Relaxed structures from a DFT study of these cases:
- bulk polar (Pca21) Hf0.5Zr0.5O2; ordered alloy, stress-free
- bulk fcc Rh; stress-free
- a shorted capacitor of polar (Pca21) Hf0.5Zr0.5O2 (111) between Rh(111) electrodes; 6 cation planes thick, ordered alloy, fcc Rh strained to fit the film, abrupt single-domain model

They can include metastable forms, forms that only their symmetry keeps from distorting, and reference structures, such as a clean host or a free molecule. Many lattices were held, and may come from another functional. Learned potentials proposed many of the starting structures, and made any amorphous part.

A periodic stack of film and electrode (12 Hf, 48 O, 35 Rh and 12 Zr atoms), relaxed in r2SCAN+rVV10 with its third lattice vector free:
107
Lattice="-3.4862 6.227 0 -7.2698 0 0 1.4464 -2.7136 29.001" pbc="T T T"
Hf -8.911 3.233 0.159
O -3.473 2.006 0.495
O -8.991 5.375 0.931
O -6.906 2.948 0.971
O -0.596 0.395 1.716
O -4.561 3.753 1.932
O -3.291 0.002 2.077
O -1.825 3.204 2.266
O -5.437 1.168 2.782
Hf -3.519 2.046 2.75
Zr -7.245 2.096 2.888
Zr -8.635 5.275 2.997
Hf -5.128 5.348 3.079
O -6.902 4.115 3.508
O -1.722 1.212 3.812
O -3.187 5.105 3.883
O -4.065 2.536 4.639
O -4.553 -0.38 4.966
O -6.794 2.121 5.072
O -5.314 5.33 5.213
O -8.926 3.301 5.682
Hf -6.978 4.145 5.731
Zr -3.467 4.218 5.835
Zr -1.372 1.17 5.92
Hf -5.126 1.254 6.027
O -6.907 0.006 6.451
O -3.182 1.023 6.837
O -5.192 3.336 6.761
O -7.547 4.641 7.613
O -8.038 1.75 7.9
O -3.003 4.238 8.009
O -5.316 1.223 8.158
O -1.658 -0.8 8.601
Hf -6.986 0.04 8.673
Zr -3.471 0.109 8.787
Zr -4.856 3.3 8.87
Hf -8.61 3.375 8.974
O -3.124 2.125 9.402
O -5.205 -0.768 9.721
O -6.663 3.142 9.798
O -7.573 0.546 10.557
O -4.227 3.912 10.8
O -3 0.101 10.953
O -8.79 3.35 11.115
O -5.144 1.306 11.559
Hf -3.201 2.16 11.592
Zr -6.971 2.211 11.721
Zr -4.845 -0.823 11.827
Hf -1.323 -0.747 11.956
O -6.566 4.23 12.39
O -1.465 1.356 12.68
O -6.645 -0.892 12.768
O -3.885 2.819 13.358
O -4.134 -0.185 13.757
O -6.557 2.2 13.872
O -1.5 -0.718 14.129
O -8.582 3.54 14.46
Hf -6.689 4.282 14.556
Zr -3.197 4.281 14.724
Zr -1.027 1.296 14.775
Hf -4.848 1.386 14.769
O -6.488 0.129 15.324
O -2.925 1.705 15.436
O -5.016 3.403 15.484
Rh -5.869 0.464 17.337
Rh -3.811 -1.289 17.397
Rh -3.173 1.396 17.436
Rh -1.18 -0.376 17.493
Rh -7.862 2.31 17.454
Rh -5.259 3.202 17.475
Rh -2.61 4.083 17.525
Rh -4.299 0.235 19.533
Rh -2.272 -1.557 19.602
Rh -6.898 -0.658 19.64
Rh -1.657 1.121 19.62
Rh -6.308 1.994 19.57
Rh -3.705 2.883 19.597
Rh -8.334 3.795 19.648
Rh -4.773 1.724 21.749
Rh -0.7 -1.831 21.768
Rh -5.362 -0.955 21.785
Rh -2.735 -0.046 21.771
Rh -7.394 0.828 21.795
Rh -2.156 2.602 21.792
Rh -6.796 3.502 21.777
Rh -3.789 -1.226 23.884
Rh -5.853 0.528 23.936
Rh -3.207 1.451 23.95
Rh -5.247 3.208 23.936
Rh 0.857 -2.14 23.992
Rh -1.158 -0.329 23.974
Rh -7.871 2.337 23.985
Rh -2.241 -1.502 26.041
Rh -4.243 0.275 26.023
Rh -6.313 2.027 26.028
Rh -4.79 -2.332 26.135
Rh -6.904 -0.67 26.114
Rh -1.694 1.165 26.151
Rh -3.733 2.901 26.154
O -6.323 1.741 27.982
O 0.389 -1.103 28.141
O -4.153 -1.639 28.233
O -1.813 1.476 28.241
O -3.991 2.613 28.594
Zr -3.72 0.465 28.903
Hf -2.057 3.476 28.853
Zr -5.865 3.494 28.956

A periodic stack of film and electrode (12 Hf, 47 O, 35 Rh and 12 Zr atoms), relaxed in r2SCAN+rVV10 with its third lattice vector free:
106
Lattice="-3.4862 6.227 0 -7.2698 0 0 1.7104 -2.4917 28.9011" pbc="T T T"
Hf -8.775 3.222 0.083
O -3.29 2.114 0.591
O -6.879 2.945 0.882
O -0.351 0.3 1.624
O -4.589 3.73 1.99
O -3.231 0.053 2.069
O -9.028 3.506 2.142
Hf -3.392 2.12 2.716
O -5.321 1.214 2.801
Zr -7.089 2.184 2.802
Hf -5.023 5.426 2.999
Zr -8.49 5.399 3.067
O -6.815 4.17 3.494
O -1.561 1.352 3.667
O -3.09 5.18 3.865
O -3.926 2.577 4.628
O -4.47 -0.333 4.959
O -6.674 2.192 5.034
O -5.229 5.439 5.143
O -8.813 3.378 5.637
Hf -6.851 4.2 5.706
Zr -3.357 4.302 5.789
Zr -1.263 1.261 5.865
Hf -5.019 1.344 6.014
O -6.808 0.088 6.411
O -5.083 3.422 6.717
O -3.07 1.087 6.793
O -7.437 4.717 7.574
O -7.934 1.832 7.835
O -2.894 4.317 7.963
O -5.209 1.308 8.122
O -1.549 -0.723 8.559
Hf -6.883 0.118 8.635
Zr -3.362 0.184 8.754
Zr -4.745 3.384 8.845
Hf -8.504 3.452 8.936
O -3.011 2.201 9.356
O -5.102 -0.693 9.676
O -6.558 3.219 9.75
O -7.473 0.631 10.508
O -4.114 3.994 10.753
O -2.893 0.175 10.908
O -8.682 3.427 11.074
O -5.037 1.386 11.502
Hf -3.092 2.235 11.555
Zr -6.865 2.288 11.687
Zr -4.737 -0.747 11.791
Hf -1.218 -0.67 11.924
O -6.454 4.306 12.344
O -1.36 1.427 12.636
O -6.539 -0.805 12.719
O -3.784 2.902 13.307
O -4.02 -0.1 13.704
O -6.449 2.273 13.827
O -1.391 -0.642 14.09
O -8.475 3.621 14.383
Hf -6.586 4.364 14.525
Zr -0.917 1.375 14.738
Hf -4.742 1.462 14.729
Zr -3.087 4.353 14.688
O -6.377 0.203 15.28
O -2.817 1.799 15.381
O -4.91 3.477 15.438
Rh -3.674 -1.167 17.333
Rh -5.732 0.579 17.292
Rh -1.04 -0.254 17.447
Rh -3.033 1.518 17.39
Rh -7.722 2.435 17.394
Rh -5.117 3.328 17.433
Rh -2.473 4.202 17.469
Rh -4.162 0.356 19.488
Rh -6.172 2.11 19.524
Rh -3.566 3.005 19.546
Rh -2.131 -1.435 19.554
Rh 0.506 -0.542 19.597
Rh -1.516 1.243 19.568
Rh -8.194 3.918 19.593
Rh -0.561 -1.711 21.733
Rh -5.227 -0.824 21.722
Rh -2.589 0.073 21.72
Rh -7.237 0.96 21.748
Rh -4.62 1.843 21.701
Rh -2.009 2.723 21.733
Rh -6.649 3.623 21.719
Rh -3.66 -1.088 23.812
Rh 0.969 -2.02 23.902
Rh -1.016 -0.187 23.913
Rh -5.71 0.67 23.927
Rh -3.065 1.558 23.904
Rh -7.712 2.445 23.904
Rh -5.108 3.328 23.899
Rh -4.683 -2.235 25.949
Rh -2.129 -1.343 25.989
Rh -4.127 0.367 26.027
Rh 0.533 -0.526 26.067
Rh -1.509 1.297 26.142
Rh -6.191 2.175 26.088
Rh -3.56 3 26.107
O 0.387 -1.05 28.09
O -6.27 2.365 28.207
O -1.466 1.75 28.304
Zr -1.702 -2.169 28.433
O -3.654 2.711 28.379
Hf -8.967 3.763 28.543
O -3.724 -1.461 28.743
Zr -3.318 0.656 28.844
